Relaxed structures: Pm-3n Nb3Au(111) on P21/c Ba2Bi2O5(100)

2 cells of Nb3Au(111) on 2 of Ba2Bi2O5(100), with [10-1] along [010]; the film is strained by +2.5% and −4.8% in the plane and +2.0% along its normal. The learned potential PET-MAD placed the film on the substrate, for up to three pairs of terminations. DFT then relaxed up to 6 Å on each side of the interface, with the rest of the substrate held and the rest of the film rigid, and the same atoms of each slab alone.

The interface (16 Au, 24 Ba, 24 Bi, 48 Nb and 60 O atoms), relaxed in r2SCAN+rVV10:
172
Lattice="0 7.5427 0 -12.1399 0 0 0 0 48" pbc="T T F"
O -10.336 7.068 7.239
O -4.266 7.068 7.239
Bi -8.313 6.725 7.643
Bi -2.243 6.725 7.643
Bi -11.16 4.936 7.793
Bi -5.09 4.936 7.793
O -9.311 5.273 8.907
O -3.241 5.273 8.907
O -8.255 0.668 9.06
O -2.185 0.668 9.06
O -11.282 3.203 9.073
O -5.212 3.203 9.073
O -6.393 5.824 9.156
O -0.323 5.824 9.156
Ba -11.044 0.698 9.43
Ba -4.974 0.698 9.43
Ba -7.888 3.17 9.566
Ba -1.819 3.17 9.566
Ba -10.939 4.37 11.416
Ba -4.869 4.37 11.416
Ba -7.891 6.971 11.381
Ba -1.821 6.971 11.381
O -6.407 1.786 11.796
O -0.337 1.786 11.796
O -9.427 2.034 11.834
O -3.357 2.034 11.834
O -7.741 4.449 11.841
O -1.671 4.449 11.841
O -10.719 6.91 11.786
O -4.649 6.91 11.786
Bi -10.626 0.923 13.149
Bi -4.556 0.923 13.149
Bi -7.591 2.849 13.149
Bi -1.521 2.849 13.149
O -8.772 0 14.065
O -2.702 0 14.065
O -11.807 3.771 14.065
O -5.737 3.771 14.065
Bi -9.954 4.694 14.982
Bi -3.883 4.694 14.982
Bi -6.918 6.62 14.982
Bi -0.848 6.62 14.982
O -6.802 0.665 16.305
O -0.732 0.665 16.305
O -9.837 3.107 16.305
O -3.767 3.107 16.305
O -8.121 5.541 16.323
O -2.051 5.541 16.323
O -11.156 5.773 16.323
O -5.086 5.773 16.323
Ba -9.644 0.582 16.71
Ba -3.574 0.582 16.71
Ba -6.609 3.19 16.71
Ba -0.539 3.19 16.71
Ba -9.585 4.353 18.635
Ba -3.514 4.353 18.635
Ba -6.55 6.961 18.635
Ba -0.48 6.961 18.635
O -11.107 1.77 19.021
O -5.037 1.77 19.021
O -8.072 2.001 19.021
O -2.002 2.001 19.021
O -6.356 4.436 19.04
O -0.286 4.436 19.04
O -9.391 6.878 19.04
O -3.321 6.878 19.04
Bi -9.275 0.923 20.363
Bi -3.205 0.923 20.363
Bi -6.24 2.849 20.363
Bi -0.17 2.849 20.363
O -7.421 0 21.279
O -1.351 0 21.279
O -10.456 3.771 21.279
O -4.386 3.771 21.279
Bi -8.602 4.694 22.196
Bi -2.532 4.694 22.196
Bi -11.637 6.62 22.196
Bi -5.567 6.62 22.196
O -5.586 0.644 23.522
O -11.414 0.657 23.546
O -8.512 3.09 23.524
O -2.29 3.134 23.546
O -6.835 5.594 23.536
O -0.747 5.575 23.479
O -9.796 5.763 23.51
O -3.779 5.764 23.528
Ba -11.469 3.214 23.628
Ba -8.393 0.584 23.701
Ba -2.275 0.528 23.902
Ba -5.068 3.086 24.084
Ba -8.628 4.554 25.783
Ba -5.38 6.612 25.788
O -3.998 1.386 25.958
O -11.002 3.453 26.007
O -6.008 4.088 26.234
Ba -1.185 4.783 26.236
O -1.552 7.388 26.239
Ba -11.434 1.001 26.718
Bi -7.872 1.193 27.431
Bi -2.858 0.75 27.612
O -7.331 6.148 27.687
O -3.725 6.13 27.828
O -1.169 2.347 27.908
O -11.698 6.181 27.933
Bi -5.073 3.298 27.962
Bi -9.947 3.915 28.879
O -1.619 4.707 28.926
Nb -3.339 5.445 29.525
Nb -7.35 6.504 29.475
Nb -0.11 5.83 29.609
Nb -1.331 2.865 29.722
Nb -6.551 1.748 29.901
Nb -9.241 1.278 29.951
Au -5.594 4.457 30.632
Au -11.832 0.779 30.791
O -8.11 5.349 30.945
Nb -3.625 2.507 31.325
Nb -9.815 6.342 31.348
Nb -2.29 7.401 31.305
Nb -5.103 7.455 31.324
Nb -11.266 3.63 31.405
Nb -8.361 3.357 31.508
Au -1.746 4.59 32.092
Au -7.717 0.654 32.259
Nb -1.274 1.743 32.876
Nb -5.738 2.636 32.854
Nb -7.229 5.445 32.908
Nb -4.298 5.507 32.893
Nb -11.847 6.341 32.949
Nb -10.293 1.689 32.973
Au -3.767 0.723 33.706
Au -9.795 4.495 33.714
Nb -3.258 3.541 34.334
Nb -7.796 2.6 34.433
Nb -0.252 3.54 34.403
Nb -1.751 6.41 34.396
Nb -9.346 7.271 34.407
Nb -6.293 7.276 34.498
Au -11.859 0.721 35.198
Au -5.789 4.492 35.198
Nb -5.336 1.721 35.885
Nb -9.886 2.636 35.934
Nb -11.406 5.492 35.885
Nb -3.817 6.407 35.934
Nb -2.294 1.696 35.965
Nb -8.364 5.467 35.965
Au -7.875 0.716 36.721
Au -1.805 4.487 36.721
Nb -11.977 2.533 37.509
Nb -7.364 3.519 37.501
Nb -5.907 6.304 37.509
Nb -1.293 7.291 37.501
Nb -4.369 3.538 37.561
Nb -10.439 7.309 37.561
Au -3.911 0.717 38.082
Au -9.981 4.488 38.082
Nb -9.45 1.812 38.95
Nb -3.38 5.584 38.95
Nb -6.349 1.611 39.011
Nb -1.963 2.546 38.992
Nb -0.279 5.383 39.011
Nb -8.033 6.318 38.992
Au -11.992 0.701 39.818
Au -5.922 4.472 39.818
Nb -4.067 2.457 40.376
Nb -11.406 3.423 40.351
Nb -8.522 3.711 40.377
Nb -10.137 6.229 40.376
Nb -5.336 7.194 40.351
Nb -2.452 7.482 40.377
Au -8.022 0.709 41.052
Au -1.953 4.481 41.052

The strained slab of Pm-3n Nb3Au(111) alone (16 Au and 48 Nb atoms), relaxed in r2SCAN+rVV10:
64
Lattice="0 7.5427 0 -12.1399 0 0 0 0 24" pbc="T T F"
Nb -9.288 1.545 6.508
Nb -6.475 1.941 6.517
Nb -1.534 2.98 6.509
Nb -3.218 5.316 6.508
Nb -0.405 5.712 6.517
Nb -7.604 6.752 6.509
Au -11.915 0.88 6.966
Au -5.845 4.651 6.966
Nb -11.376 3.725 7.744
Nb -5.306 7.497 7.744
Nb -3.739 2.766 7.826
Nb -8.384 3.582 7.824
Nb -9.809 6.537 7.826
Nb -2.314 7.353 7.824
Au -7.82 0.87 8.787
Au -1.75 4.641 8.787
Nb -10.437 1.788 9.304
Nb -1.29 1.814 9.252
Nb -5.847 2.795 9.297
Nb -7.36 5.585 9.252
Nb -4.367 5.559 9.304
Nb -11.917 6.566 9.297
Au -3.853 0.857 10.1
Au -9.923 4.628 10.1
Nb -7.9 2.774 10.897
Nb -0.296 3.622 10.93
Nb -3.358 3.659 10.875
Nb -1.83 6.545 10.897
Nb -9.428 7.43 10.875
Nb -6.366 7.394 10.93
Au -11.945 0.853 11.642
Au -5.875 4.624 11.642
Nb -5.421 1.853 12.329
Nb -11.491 5.624 12.329
Nb -2.38 1.828 12.408
Nb -9.972 2.768 12.378
Nb -8.45 5.599 12.408
Nb -3.902 6.539 12.378
Au -7.961 0.848 13.164
Au -1.891 4.62 13.164
Nb -7.449 3.652 13.944
Nb -1.379 7.423 13.944
Nb -12.063 2.665 13.953
Nb -4.455 3.67 14.005
Nb -5.993 6.436 13.953
Nb -10.525 7.441 14.005
Au -3.997 0.849 14.526
Au -10.067 4.621 14.526
Nb -9.536 1.944 15.393
Nb -2.049 2.679 15.435
Nb -3.466 5.716 15.393
Nb -8.119 6.45 15.435
Nb -6.434 1.743 15.455
Nb -0.364 5.515 15.455
Au -12.077 0.833 16.262
Au -6.007 4.604 16.262
Nb -2.538 0.071 16.821
Nb -4.152 2.59 16.819
Nb -11.491 3.555 16.795
Nb -8.608 3.843 16.821
Nb -10.222 6.361 16.819
Nb -5.421 7.327 16.795
Au -8.108 0.842 17.496
Au -2.038 4.613 17.496

The interface (16 Au, 24 Ba, 24 Bi, 48 Nb and 60 O atoms), relaxed in r2SCAN+rVV10:
172
Lattice="0 7.5427 0 -12.1399 0 0 0 0 48" pbc="T T F"
O -10.336 7.068 7.336
O -4.266 7.068 7.336
Bi -8.313 6.725 7.74
Bi -2.243 6.725 7.74
Bi -11.16 4.936 7.89
Bi -5.09 4.936 7.89
O -9.311 5.273 9.004
O -3.241 5.273 9.004
O -8.255 0.668 9.157
O -2.185 0.668 9.157
O -11.282 3.203 9.17
O -5.212 3.203 9.17
O -6.393 5.824 9.253
O -0.323 5.824 9.253
Ba -11.044 0.698 9.527
Ba -4.974 0.698 9.527
Ba -7.888 3.17 9.663
Ba -1.819 3.17 9.663
Ba -10.939 4.37 11.513
Ba -4.869 4.37 11.513
Ba -7.891 6.971 11.479
Ba -1.821 6.971 11.479
O -6.407 1.786 11.893
O -0.337 1.786 11.893
O -9.427 2.034 11.931
O -3.357 2.034 11.931
O -7.741 4.449 11.938
O -1.671 4.449 11.938
O -10.719 6.91 11.884
O -4.649 6.91 11.884
Bi -10.626 0.923 13.246
Bi -4.556 0.923 13.246
Bi -7.591 2.849 13.246
Bi -1.521 2.849 13.246
O -8.772 0 14.163
O -2.702 0 14.163
O -11.807 3.771 14.163
O -5.737 3.771 14.163
Bi -9.954 4.694 15.079
Bi -3.883 4.694 15.079
Bi -6.918 6.62 15.079
Bi -0.848 6.62 15.079
O -6.802 0.665 16.402
O -0.732 0.665 16.402
O -9.837 3.107 16.402
O -3.767 3.107 16.402
O -8.121 5.541 16.421
O -2.051 5.541 16.421
O -11.156 5.773 16.421
O -5.086 5.773 16.421
Ba -9.644 0.582 16.807
Ba -3.574 0.582 16.807
Ba -6.609 3.19 16.807
Ba -0.539 3.19 16.807
Ba -9.585 4.353 18.732
Ba -3.514 4.353 18.732
Ba -6.55 6.961 18.732
Ba -0.48 6.961 18.732
O -11.107 1.77 19.119
O -5.037 1.77 19.119
O -8.072 2.001 19.119
O -2.002 2.001 19.119
O -6.356 4.436 19.137
O -0.286 4.436 19.137
O -9.391 6.878 19.137
O -3.321 6.878 19.137
Bi -9.275 0.923 20.46
Bi -3.205 0.923 20.46
Bi -6.24 2.849 20.46
Bi -0.17 2.849 20.46
O -7.421 0 21.377
O -1.351 0 21.377
O -10.456 3.771 21.377
O -4.386 3.771 21.377
Bi -8.602 4.694 22.294
Bi -2.532 4.694 22.294
Bi -11.637 6.62 22.294
Bi -5.567 6.62 22.294
O -11.505 0.664 23.608
O -5.397 0.669 23.611
O -8.416 3.107 23.591
O -6.787 5.571 23.609
O -3.75 5.779 23.594
O -2.435 3.145 23.653
O -0.705 5.572 23.66
O -9.829 5.733 23.658
Ba -2.249 0.601 23.941
Ba -5.337 3.237 23.947
Ba -8.305 0.553 23.96
Ba -11.331 3.157 24.2
Ba -8.465 4.388 25.955
Ba -2.213 4.368 25.972
Ba -11.39 7.011 25.957
Ba -5.221 7.028 25.95
O -9.635 1.575 26.142
O -0.885 1.846 26.224
O -5.028 4.527 26.208
O -6.708 2.007 26.298
O -7.88 6.835 26.311
O -2.302 6.891 26.287
O -11.138 4.459 26.52
O -3.78 1.979 26.572
Bi -8.264 0.932 27.512
Bi -2.175 0.962 27.573
Bi -5.412 3.066 27.603
Bi -11.467 3.145 28.316
O -7.926 3.552 28.356
O -2.779 5.393 29.24
Au -10.88 5.767 29.497
Au -4.828 1.362 29.717
Nb -8.604 3.432 30.069
Nb -10.339 0.97 30.226
Nb -1.336 4.365 30.221
Nb -4.329 4.675 30.331
Nb -2.539 7.184 30.296
Nb -7.479 0.517 30.375
Au -0.731 1.714 30.949
Au -6.849 5.361 31.037
Nb -3.315 2.679 31.693
Nb -10.858 3.679 31.671
Nb -0.288 6.415 31.678
Nb -9.377 6.465 31.725
Nb -6.403 2.543 31.777
Nb -4.774 7.201 31.774
Au -8.932 1.713 32.54
Au -2.763 5.374 32.55
Nb -2.298 0.701 33.144
Nb -0.761 3.488 33.227
Nb -8.428 4.486 33.235
Nb -6.904 7.306 33.248
Nb -11.437 0.711 33.267
Nb -5.373 4.41 33.296
Au -4.844 1.623 33.981
Au -10.975 5.462 33.993
Nb -7.406 2.639 34.8
Nb -10.479 2.655 34.756
Nb -2.863 3.538 34.77
Nb -4.367 6.377 34.757
Nb -1.379 6.413 34.815
Nb -8.951 7.331 34.758
Au -0.838 1.661 35.536
Au -6.908 5.433 35.536
Nb -6.461 0.653 36.221
Nb -0.391 4.425 36.221
Nb -3.406 0.686 36.294
Nb -4.936 3.527 36.27
Nb -9.476 4.457 36.294
Nb -11.006 7.298 36.27
Au -8.991 1.663 37.055
Au -2.921 5.435 37.055
Nb -11.554 2.597 37.906
Nb -2.409 2.631 37.863
Nb -7.03 3.619 37.853
Nb -8.479 6.402 37.863
Nb -5.484 6.369 37.906
Nb -0.96 7.391 37.853
Au -5.036 1.659 38.38
Au -11.106 5.431 38.38
Nb -10.516 0.599 39.342
Nb -4.446 4.371 39.342
Nb -7.537 0.801 39.406
Nb -9.144 3.536 39.373
Nb -1.467 4.573 39.406
Nb -3.074 7.308 39.373
Au -0.966 1.663 40.203
Au -7.036 5.434 40.203
Nb -6.404 2.721 40.643
Nb -11.295 3.729 40.639
Nb -0.334 6.492 40.643
Nb -5.225 7.501 40.639
Nb -3.603 2.384 40.669
Nb -9.673 6.155 40.669

The strained slab of Pm-3n Nb3Au(111) alone (16 Au and 48 Nb atoms), relaxed in r2SCAN+rVV10:
64
Lattice="0 7.5427 0 -12.1399 0 0 0 0 25.6" pbc="T T F"
Au -5.007 1.234 7.302
Au -11.078 5.004 7.302
Nb -7.69 0.162 8.007
Nb -10.555 0.465 7.981
Nb -8.932 2.94 8
Nb -1.622 3.933 8.006
Nb -4.484 4.239 7.98
Nb -2.861 6.71 7.999
Au -1.016 1.211 8.535
Au -7.085 4.981 8.536
Nb -6.645 2.175 9.335
Nb -0.574 5.947 9.335
Nb -3.53 2.285 9.381
Nb -11.08 3.049 9.368
Nb -9.599 6.056 9.38
Nb -5.01 6.82 9.368
Au -9.102 1.212 10.261
Au -3.032 4.984 10.261
Nb -2.552 0.273 10.794
Nb -1.04 3.071 10.845
Nb -8.623 4.044 10.795
Nb -7.11 6.843 10.845
Nb -11.692 0.288 10.86
Nb -5.621 4.058 10.86
Au -5.115 1.229 11.624
Au -11.185 5.002 11.623
Nb -10.677 2.19 12.405
Nb -3.094 3.101 12.429
Nb -4.607 5.96 12.405
Nb -9.164 6.872 12.429
Nb -7.649 2.22 12.46
Nb -1.581 5.992 12.461
Au -1.069 1.233 13.173
Au -7.138 5.004 13.173
Nb -6.691 0.225 13.857
Nb -3.636 0.258 13.931
Nb -5.167 3.099 13.906
Nb -9.706 4.029 13.931
Nb -0.621 3.996 13.857
Nb -11.237 6.87 13.906
Au -9.222 1.235 14.691
Au -3.152 5.006 14.691
Nb -11.785 2.169 15.543
Nb -2.639 2.202 15.5
Nb -7.261 3.191 15.49
Nb -5.715 5.94 15.543
Nb -8.709 5.973 15.5
Nb -1.191 6.962 15.49
Au -5.267 1.231 16.016
Au -11.337 5.002 16.016
Nb -10.747 0.171 16.979
Nb -7.767 0.373 17.042
Nb -9.375 3.108 17.01
Nb -4.677 3.942 16.979
Nb -1.697 4.144 17.042
Nb -3.305 6.879 17.01
Au -1.197 1.235 17.839
Au -7.267 5.006 17.839
Nb -3.833 1.955 18.306
Nb -6.634 2.292 18.28
Nb -11.525 3.301 18.276
Nb -9.903 5.727 18.306
Nb -0.565 6.064 18.28
Nb -5.455 7.072 18.276
